Relaxed structures: F-43m AlAs(110) on Pnma LaScO3(100)

2 cells of AlAs(110) on 1 of LaScO3(100), with [001] along [001]; the film is strained by +0.9% and +0.1% in the plane and −0.1% along its normal. The learned potential PET-MAD placed the film on the substrate, for up to three pairs of terminations. DFT then relaxed up to 6 Å on each side of the interface, with the rest of the substrate held and the rest of the film rigid, and the same atoms of each slab alone.

The interface (18 Al, 18 As, 14 La, 42 O and 14 Sc atoms), relaxed in r2SCAN+rVV10:
106
Lattice="5.6724 0 0 0 8.0829 0 0 0 50.4" pbc="T T F"
O 3.719 0.116 6.731
O 3.719 3.926 6.728
O 0.506 2.023 7.361
La 2.951 6.065 7.446
Sc 5.505 0.099 7.668
Sc 5.503 3.946 7.667
O 5.271 6.064 7.746
La 2.805 2.026 7.758
O 1.635 4.442 8.764
O 1.635 7.681 8.764
O 4.559 0.4 9.382
O 4.556 3.637 9.38
La 0.1 6.063 10.208
O 2.276 2.022 10.28
Sc 2.808 0.011 10.47
Sc 2.808 4.032 10.471
O 3.377 6.063 10.602
La 5.62 2.022 10.782
O 1.157 4.469 11.668
O 1.157 7.655 11.668
O 3.993 0.427 12.2
O 3.993 3.614 12.2
La 2.774 6.062 13.127
O 0.564 2.021 13.193
Sc 0 0 13.38
Sc 0 4.041 13.38
La 2.898 2.021 13.634
O 5.108 6.062 13.568
O 1.679 4.469 14.561
O 1.679 7.655 14.561
O 4.516 0.427 15.093
O 4.516 3.614 15.093
La 0.062 6.062 16.02
O 2.272 2.021 16.086
Sc 2.836 0 16.273
Sc 2.836 4.041 16.273
La 5.61 2.021 16.527
O 3.4 6.062 16.461
O 1.157 4.469 17.454
O 1.157 7.655 17.454
O 3.993 0.427 17.986
O 3.993 3.614 17.986
La 2.774 6.062 18.913
O 0.564 2.021 18.979
Sc 0 0 19.166
Sc 0 4.041 19.166
La 2.898 2.021 19.42
O 5.108 6.062 19.354
O 1.679 4.469 20.347
O 1.679 7.655 20.347
O 4.516 0.419 20.86
O 4.516 3.621 20.861
O 2.358 2.02 21.936
La 0.05 6.062 21.922
Sc 2.851 4.059 22.009
Sc 2.851 8.063 22.009
O 3.33 6.061 22.182
La 5.634 2.02 22.259
O 1.183 4.316 23.222
O 1.182 7.808 23.221
O 3.973 0.304 23.784
O 3.972 3.734 23.785
O 5.278 6.061 24.489
O 0.355 2.019 24.6
La 2.847 6.059 24.635
La 2.669 2.018 24.795
Sc 0.023 4.101 24.922
Sc 0.023 8.02 24.922
O 1.8 4.183 25.977
O 1.8 7.929 25.976
As 4.062 2.01 27.434
As 4.137 6.051 27.466
Al 2.62 4.094 27.559
Al 2.62 8.012 27.558
Al 5.4 2.009 29.482
As 1.141 4.027 29.503
Al 5.419 6.051 29.521
As 1.141 8.075 29.503
As 3.989 2.009 31.494
Al 2.574 4.025 31.501
As 3.978 6.05 31.506
Al 2.574 8.075 31.501
Al 5.408 2.006 33.498
As 1.145 4.027 33.498
Al 5.408 6.048 33.498
As 1.145 8.069 33.498
As 3.981 2.006 35.499
Al 2.572 4.027 35.499
As 3.981 6.048 35.499
Al 2.572 8.068 35.499
Al 5.408 2.006 37.5
As 1.145 4.027 37.5
Al 5.408 6.048 37.5
As 1.145 8.069 37.5
As 4.009 2.008 39.518
Al 2.587 4.029 39.478
As 4.009 6.05 39.518
Al 2.587 8.07 39.478
As 1.136 4.024 41.478
As 1.136 8.066 41.478
Al 5.395 2.004 41.588
Al 5.395 6.045 41.588
Al 2.999 4.028 43.027
Al 2.999 8.069 43.027
As 4.146 2.004 43.702
As 4.146 6.045 43.702

The strained slab of F-43m AlAs(110) alone (18 Al and 18 As atoms), relaxed in r2SCAN+rVV10:
36
Lattice="5.6724 0 0 0 8.0829 0 0 0 30.24" pbc="T T F"
As 4.123 1.998 6.905
As 4.123 6.039 6.905
Al 2.969 4.019 7.581
Al 2.969 8.06 7.581
Al 5.367 1.997 9.029
Al 5.367 6.038 9.029
As 1.11 4.017 9.13
As 1.11 8.059 9.13
As 3.982 1.995 11.096
Al 2.558 4.016 11.136
As 3.982 6.036 11.096
Al 2.558 8.057 11.136
Al 5.384 1.992 13.117
As 1.121 4.013 13.117
Al 5.384 6.034 13.117
As 1.121 8.055 13.117
As 3.957 1.993 15.118
Al 2.547 4.013 15.118
As 3.957 6.034 15.118
Al 2.547 8.054 15.118
Al 5.384 1.992 17.119
As 1.121 4.013 17.119
Al 5.384 6.034 17.119
As 1.121 8.055 17.119
As 3.985 1.994 19.136
Al 2.563 4.015 19.097
As 3.985 6.036 19.136
Al 2.563 8.057 19.097
As 1.111 4.011 21.097
As 1.111 8.052 21.097
Al 5.37 1.99 21.206
Al 5.37 6.031 21.206
Al 2.975 4.014 22.646
Al 2.975 8.055 22.646
As 4.122 1.99 23.32
As 4.122 6.032 23.32
